Relaxed crystal structures

Mn4FeC2 (C2), relaxed in r2SCAN:
{"group": "C2", "cell": {"a": 11.81, "b": 4.65, "c": 5.242, "beta": 97.12}, "sites": [["Mn", "2a", 0, 0, 0], ["Mn", "2b", 0, 0.1787, 0.5], ["Mn", "4c", 0.0996, 0.6738, 0.6676], ["Mn", "4c", 0.1026, 0.4977, 0.165], ["Mn", "4c", 0.2115, 0.1665, 0.5623], ["Fe", "4c", 0.2161, 0.9933, 0.0649], ["C", "4c", 0.1122, 0.2642, 0.8348], ["C", "4c", 0.1135, 0.8969, 0.3338]]}
